Relaxed structures: I4/mmm Ba4Sb2O(001) on Cm AlGa3N4(010) [wurtzite (11-20)]

2 cells of Ba4Sb2O(001) on 1 of AlGa3N4(010), with [010] along [001]; the film is strained by +4.3% and −2.2% in the plane and −0.4% along its normal. The learned potential PET-MAD placed the film on the substrate, for up to three pairs of terminations. DFT then relaxed up to 6 Å on each side of the interface, with the rest of the substrate held and the rest of the film rigid, and the same atoms of each slab alone.

The interface (12 Al, 24 Ba, 36 Ga, 48 N, 6 O and 12 Sb atoms), relaxed in r2SCAN+rVV10:
138
Lattice="5.4754 0 0 0.0009 10.2742 0 0 0 57.6" pbc="T T F"
N 0.877 0.645 6.783
N 0.904 5.853 6.825
N 2.712 8.364 6.839
N 2.756 3.216 6.891
Ga 1.083 2.449 7.048
Ga 2.538 5.029 7.032
Ga 2.558 10.172 7.035
Al 1.093 7.612 7.066
Ga 5.45 0.002 8.352
N 3.646 0.691 8.392
Al 3.665 2.589 8.384
N 5.436 3.203 8.402
Ga 5.462 5.155 8.352
N 3.65 5.781 8.393
Ga 3.67 7.72 8.363
N 0.036 8.324 8.417
Ga 2.737 0.014 10.009
N 0.9 0.633 9.972
Ga 0.919 2.582 10.009
N 2.783 3.173 9.99
Ga 2.731 5.136 10.003
N 0.909 5.814 9.977
Al 0.922 7.716 10.009
N 2.714 8.336 9.985
N 3.658 0.689 11.566
Al 3.653 2.587 11.566
N 5.441 3.205 11.566
Ga 0.01 5.158 11.566
N 3.652 5.774 11.566
Ga 3.652 7.718 11.566
N 0.042 8.312 11.566
Ga 0.001 10.273 11.566
Ga 2.747 0.021 13.146
N 0.914 0.637 13.146
Ga 0.914 2.581 13.146
N 2.779 3.175 13.146
Ga 2.738 5.136 13.146
N 0.921 5.827 13.146
Al 0.916 7.724 13.146
N 2.704 8.342 13.146
N 3.658 0.689 14.727
Al 3.653 2.587 14.727
N 5.441 3.205 14.727
Ga 0.01 5.158 14.727
N 3.652 5.774 14.727
Ga 3.652 7.718 14.727
N 0.042 8.312 14.727
Ga 0.001 10.273 14.727
Ga 2.747 0.021 16.308
N 0.914 0.637 16.308
Ga 0.914 2.581 16.308
N 2.779 3.175 16.308
Ga 2.738 5.136 16.308
N 0.921 5.827 16.308
Al 0.916 7.724 16.308
N 2.704 8.342 16.308
N 3.658 0.689 17.889
Al 3.653 2.587 17.889
N 5.441 3.205 17.889
Ga 0.01 5.158 17.889
N 3.652 5.774 17.889
Ga 3.652 7.718 17.889
N 0.042 8.312 17.889
Ga 0.001 10.273 17.889
N 2.77 3.186 19.442
Ga 2.74 0.027 19.473
N 0.902 0.632 19.493
Ga 0.915 2.575 19.46
Ga 2.73 5.145 19.471
N 0.909 5.819 19.492
Al 0.919 7.72 19.463
N 2.704 8.35 19.453
Al 3.676 2.588 20.967
N 5.468 3.2 21.046
N 3.634 5.778 21.05
Ga 3.678 7.718 20.985
N 0.063 8.312 21.04
Ga 5.468 0.004 21.11
N 3.642 0.69 21.05
Ga 5.475 5.16 21.107
Ga 1.007 2.571 22.617
N 2.835 3.203 22.573
Al 0.978 7.718 22.618
N 2.748 8.356 22.609
Ga 2.711 0.035 22.682
N 0.872 0.634 22.732
Ga 2.702 5.159 22.672
N 0.878 5.817 22.727
Al 4.029 2.415 23.743
Ga 3.986 7.539 23.806
N 3.592 0.746 24.198
N 0.099 3.202 24.196
N 3.575 5.801 24.225
N 0.123 8.348 24.151
Ga 5.364 5.096 24.412
Ga 5.338 10.237 24.418
Ba 1.934 2.713 26.168
Ba 1.928 7.858 26.189
Sb 5.346 0.221 27.175
Sb 5.35 5.365 27.174
Ba 2.565 0.2 29.622
Ba 2.567 5.335 29.62
Ba 5.254 2.773 29.735
Ba 5.253 7.909 29.739
O 2.473 2.767 29.997
O 2.474 7.904 29.993
Sb 5.26 0.201 32.096
Sb 5.26 5.338 32.096
Ba 2.522 2.77 32.692
Ba 2.522 7.907 32.692
Ba 5.259 0.201 35.585
Ba 5.259 5.339 35.585
Sb 2.522 2.77 36.181
Sb 2.522 7.907 36.181
Ba 2.522 0.201 38.677
O 5.26 0.201 38.677
Ba 5.26 2.77 38.676
Ba 2.522 5.339 38.677
O 5.26 5.339 38.677
Ba 5.26 7.907 38.676
Sb 2.522 2.77 41.172
Sb 2.523 7.907 41.172
Ba 5.259 0.202 41.768
Ba 5.26 5.339 41.768
Ba 2.522 2.77 44.662
Ba 2.522 7.907 44.662
Sb 5.259 0.201 45.258
Sb 5.26 5.339 45.258
Ba 2.532 0.204 47.834
Ba 2.532 5.341 47.834
Ba 5.263 2.769 47.915
Ba 5.263 7.906 47.915
O 2.525 2.772 48.226
O 2.525 7.909 48.226
Sb 5.26 0.2 50.284
Sb 5.261 5.338 50.284
Ba 2.522 2.773 50.837
Ba 2.522 7.91 50.837

The strained slab of I4/mmm Ba4Sb2O(001) alone (24 Ba, 6 O and 12 Sb atoms), relaxed in r2SCAN+rVV10:
42
Lattice="5.4754 0 0 0.0009 10.2742 0 0 0 38.4" pbc="T T F"
Ba 2.533 2.756 7.062
Ba 2.534 7.893 7.063
Sb 5.27 0.186 7.579
Sb 5.27 5.324 7.579
O 2.534 2.756 9.663
O 2.535 7.893 9.665
Ba 2.527 0.188 10.038
Ba 5.269 2.756 9.958
Ba 2.528 5.324 10.038
Ba 5.269 7.893 9.96
Sb 5.271 0.187 12.627
Sb 5.272 5.324 12.627
Ba 2.533 2.756 13.223
Ba 2.534 7.893 13.223
Ba 5.271 0.187 16.116
Ba 5.271 5.324 16.116
Sb 2.533 2.756 16.713
Sb 2.534 7.893 16.713
Ba 2.533 0.187 19.208
O 5.271 0.187 19.208
Ba 5.271 2.756 19.208
Ba 2.534 5.324 19.208
O 5.271 5.324 19.208
Ba 5.272 7.893 19.208
Sb 2.534 2.755 21.704
Sb 2.534 7.892 21.704
Ba 5.271 0.187 22.3
Ba 5.271 5.324 22.3
Ba 2.533 2.756 25.193
Ba 2.534 7.893 25.193
Sb 5.271 0.187 25.789
Sb 5.271 5.324 25.789
Ba 2.543 0.19 28.366
Ba 5.274 2.755 28.446
Ba 2.544 5.327 28.366
Ba 5.275 7.892 28.446
O 2.537 2.757 28.757
O 2.537 7.894 28.757
Sb 5.272 0.186 30.815
Sb 5.272 5.323 30.815
Ba 2.533 2.759 31.369
Ba 2.534 7.896 31.369
